Relaxed structures: Fm-3m Au(110) on Fd-3m Mg2GeO4(110)

4 cells of Au(110) on 1 of Mg2GeO4(110), with [1-10] along [1-10]; the film is strained by +0.0% and +0.0% in the plane and +0.2% along its normal. The learned potential PET-MAD placed the film on the substrate, for up to three pairs of terminations. DFT then relaxed up to 6 Å on each side of the interface, with the rest of the substrate held and the rest of the film rigid, and the same atoms of each slab alone.

The interface (Au32Ge14Mg28O56), relaxed in r2SCAN+rVV10:
130
Lattice="5.813 0 0 0 8.2208 0 0 0 46.08" pbc="T T F"
O 2.907 1.043 7.066
Mg 2.905 7.395 7.094
O 2.904 5.51 7.155
Ge 2.905 2.056 8.448
Mg 1.589 5.014 8.469
Mg 4.221 5.012 8.467
O 1.411 7.191 8.47
O 4.403 7.188 8.469
O 1.477 3.071 8.552
O 4.332 3.071 8.554
Ge 0 8.011 8.938
Mg 5.812 3.098 9.846
O 5.811 5.191 9.873
O 2.906 0.982 9.981
O 2.906 5.163 10.026
Mg 2.905 7.173 9.978
O -0.001 1.071 10.057
Mg 1.488 1.073 11.448
Mg 4.324 1.074 11.448
O 1.438 3.105 11.441
O 4.374 3.105 11.441
Ge 2.906 4.101 11.433
Ge 5.811 6.112 11.416
O 1.418 7.195 11.391
O 4.393 7.195 11.391
O 0 1.03 12.884
O 2.907 1.026 12.884
Mg 0 3.083 12.886
O 0 5.136 12.889
O 2.907 5.14 12.889
Mg 2.907 7.193 12.886
Ge 0 0 14.34
Ge 2.907 2.055 14.34
O 1.45 3.085 14.34
O 4.362 3.085 14.34
Mg 1.453 5.138 14.34
Mg 4.36 5.138 14.34
O 1.456 7.191 14.34
O 4.357 7.191 14.34
O 0 1.03 15.796
O 2.907 1.026 15.796
Mg 0 3.083 15.793
O 0 5.136 15.79
O 2.907 5.14 15.79
Mg 2.907 7.193 15.793
Mg 1.453 1.028 17.246
Mg 4.36 1.028 17.246
O 1.45 3.081 17.246
O 4.362 3.081 17.246
Ge 2.907 4.11 17.246
Ge 0 6.166 17.246
O 1.456 7.195 17.246
O 4.357 7.195 17.246
O 0 1.03 18.697
O 2.907 1.026 18.697
Mg 0 3.083 18.699
O 0 5.136 18.702
O 2.907 5.14 18.702
Mg 2.907 7.193 18.699
Ge 0 0 20.153
Ge 2.907 2.055 20.153
O 1.45 3.085 20.153
O 4.362 3.085 20.153
Mg 1.453 5.138 20.153
Mg 4.36 5.138 20.153
O 1.456 7.191 20.153
O 4.357 7.191 20.153
O 0 1.03 21.609
O 2.907 1.026 21.609
Mg 0 3.083 21.606
O 0 5.136 21.603
O 2.907 5.14 21.603
Mg 2.907 7.193 21.606
Ge 2.902 4.088 23.028
Mg 1.447 1.027 23.065
Mg 4.362 1.029 23.07
O 1.443 3.079 23.067
O 4.365 3.084 23.066
Ge 5.812 6.16 23.069
O 1.447 7.19 23.067
O 4.361 7.187 23.064
O 2.891 5.158 24.442
O 0.002 1.004 24.531
O 2.898 1.024 24.502
O 0.008 5.142 24.544
Mg 2.897 7.208 24.517
Mg 0.001 3.045 24.617
Ge 2.885 2.149 25.905
O 4.329 3.135 25.947
Mg 1.525 5.1 25.904
Mg 4.282 5.094 25.855
Ge 5.799 0.025 26.037
O 1.452 3.13 25.982
O 4.394 7.129 25.974
O 1.427 7.175 26.044
O 3.028 1.111 27.332
O 2.938 5.369 27.332
Mg 2.962 7.349 27.372
Au 5.207 1.353 28.021
Au 4.59 4.809 28.907
Au 1.618 4.78 29.043
Au 1.653 0.756 29.183
Au 0.138 6.946 30.22
Au 0.153 2.847 30.334
Au 3.161 2.792 30.33
Au 3.131 6.959 30.311
Au 4.543 0.767 31.712
Au 1.611 4.887 31.836
Au 4.526 4.919 31.786
Au 1.611 0.771 31.89
Au 3.074 2.842 33.236
Au 0.138 6.948 33.222
Au 3.071 6.948 33.248
Au 0.133 2.83 33.254
Au 1.6 0.783 34.708
Au 4.507 0.783 34.708
Au 1.6 4.894 34.708
Au 4.507 4.894 34.708
Au 0.149 2.836 36.124
Au 3.056 2.836 36.124
Au 0.149 6.947 36.124
Au 3.056 6.947 36.124
Au 1.603 0.779 37.707
Au 4.51 0.779 37.707
Au 1.603 4.889 37.707
Au 4.51 4.889 37.707
Au 0.152 2.834 38.967
Au 3.058 2.834 38.967
Au 0.152 6.945 38.967
Au 3.058 6.945 38.967

The strained slab of Fm-3m Au(110) alone (Au32), relaxed in r2SCAN+rVV10:
32
Lattice="5.813 0 0 0 8.2208 0 0 0 23.04" pbc="T T F"
Au 1.594 0.79 6.516
Au 4.5 0.79 6.518
Au 1.595 4.899 6.518
Au 4.497 4.904 6.517
Au 0.137 2.846 7.777
Au 3.045 2.843 7.78
Au 0.138 6.955 7.777
Au 3.042 6.957 7.782
Au 1.59 0.789 9.36
Au 4.498 0.79 9.36
Au 1.592 4.901 9.36
Au 4.497 4.898 9.36
Au 0.137 2.845 10.77
Au 3.043 2.845 10.773
Au 0.137 6.955 10.771
Au 3.044 6.956 10.773
Au 1.589 0.79 12.264
Au 4.496 0.79 12.264
Au 1.589 4.9 12.264
Au 4.496 4.9 12.264
Au 0.138 2.843 13.68
Au 3.045 2.843 13.68
Au 0.138 6.953 13.68
Au 3.045 6.953 13.68
Au 1.592 0.785 15.263
Au 4.499 0.785 15.263
Au 1.592 4.896 15.263
Au 4.499 4.896 15.263
Au 0.141 2.841 16.523
Au 3.047 2.841 16.523
Au 0.141 6.951 16.523
Au 3.047 6.951 16.523

The interface (Au32Ge14Mg28O56), relaxed in r2SCAN+rVV10:
130
Lattice="5.813 0 0 0 8.2208 0 0 0 46.08" pbc="T T F"
O 5.524 0.49 6.942
Mg 3.732 8.115 7.014
O 2.497 1.212 7.275
O 1.515 7.002 8.541
O 4.389 6.987 8.525
Ge 0.138 8.104 8.476
Ge 2.799 2.208 8.616
O 4.234 3.234 8.611
O 1.434 3.309 8.667
Mg 1.44 5.15 9.01
Mg 4.329 5.1 8.953
O 0.042 0.932 9.95
Mg 5.754 2.958 9.899
Mg 2.935 7.283 9.989
O 2.915 1.078 10.069
O 5.776 5.124 10.212
O 2.908 5.2 10.241
Mg 1.46 1.031 11.509
Mg 4.362 1.029 11.514
O 1.438 3.066 11.542
O 4.372 3.061 11.535
O 1.457 7.21 11.535
O 4.354 7.224 11.538
Ge 2.903 4.057 11.602
Ge 5.807 6.214 11.605
O 0 1.03 13
O 2.907 1.026 13
Mg 0 3.083 13.003
O 0 5.136 13.006
O 2.907 5.14 13.006
Mg 2.907 7.193 13.003
Ge 0 0 14.456
Ge 2.907 2.055 14.456
O 1.45 3.085 14.456
O 4.362 3.085 14.456
Mg 1.453 5.138 14.456
Mg 4.36 5.138 14.456
O 1.456 7.191 14.456
O 4.357 7.191 14.456
O 0 1.03 15.912
O 2.907 1.026 15.912
Mg 0 3.083 15.909
O 0 5.136 15.907
O 2.907 5.14 15.907
Mg 2.907 7.193 15.909
Mg 1.453 1.028 17.363
Mg 4.36 1.028 17.363
O 1.45 3.081 17.363
O 4.362 3.081 17.363
Ge 2.907 4.11 17.363
Ge 0 6.166 17.363
O 1.456 7.195 17.363
O 4.357 7.195 17.363
O 0 1.03 18.813
O 2.907 1.026 18.813
Mg 0 3.083 18.816
O 0 5.136 18.819
O 2.907 5.14 18.819
Mg 2.907 7.193 18.816
Ge 0 0 20.269
Ge 2.907 2.055 20.269
O 1.45 3.085 20.269
O 4.362 3.085 20.269
Mg 1.453 5.138 20.269
Mg 4.36 5.138 20.269
O 1.456 7.191 20.269
O 4.357 7.191 20.269
O 0 1.03 21.725
O 2.907 1.026 21.725
Mg 0 3.083 21.722
O 0 5.136 21.72
O 2.907 5.14 21.72
Mg 2.907 7.193 21.722
Mg 1.452 1.033 23.184
Mg 4.362 1.033 23.184
O 1.444 3.085 23.188
O 4.37 3.085 23.189
Ge 2.907 4.092 23.159
Ge 0 6.175 23.157
O 1.452 7.194 23.175
O 4.362 7.194 23.174
O 2.908 1.037 24.61
O 0.001 5.151 24.618
O 2.908 5.168 24.59
Mg 2.908 7.216 24.626
O 0.001 0.974 24.668
Mg 0.002 3.015 24.764
Ge 2.909 2.18 26.011
Mg 1.455 5.113 25.958
Mg 4.36 5.112 25.959
O 1.492 3.194 26.066
O 4.326 3.192 26.068
O 1.475 7.104 26.113
O 4.34 7.104 26.112
Ge 0.001 8.158 26.128
O 2.905 1.167 27.415
Mg 2.908 7.504 27.524
O 5.808 0.71 27.648
Au 1.452 5.487 28.908
Au 4.334 5.486 28.91
Au 1.423 1.612 29.23
Au 4.36 1.594 29.25
Au 5.8 7.537 30.391
Au 2.89 7.578 30.407
Au 2.892 3.566 30.503
Au 5.798 3.623 30.487
Au 1.443 5.587 31.936
Au 4.34 5.585 31.936
Au 1.432 1.436 31.974
Au 4.35 1.437 31.984
Au 2.889 3.516 33.39
Au 5.798 3.512 33.397
Au 2.89 7.613 33.387
Au 5.797 7.611 33.372
Au 1.437 1.451 34.857
Au 4.343 1.451 34.857
Au 1.437 5.562 34.857
Au 4.343 5.562 34.857
Au 2.893 3.504 36.272
Au 5.799 3.504 36.272
Au 2.893 7.615 36.272
Au 5.799 7.615 36.272
Au 1.44 1.447 37.856
Au 4.346 1.447 37.856
Au 1.44 5.557 37.856
Au 4.346 5.557 37.856
Au 2.895 3.502 39.116
Au 5.801 3.502 39.116
Au 2.895 7.613 39.116
Au 5.801 7.613 39.116
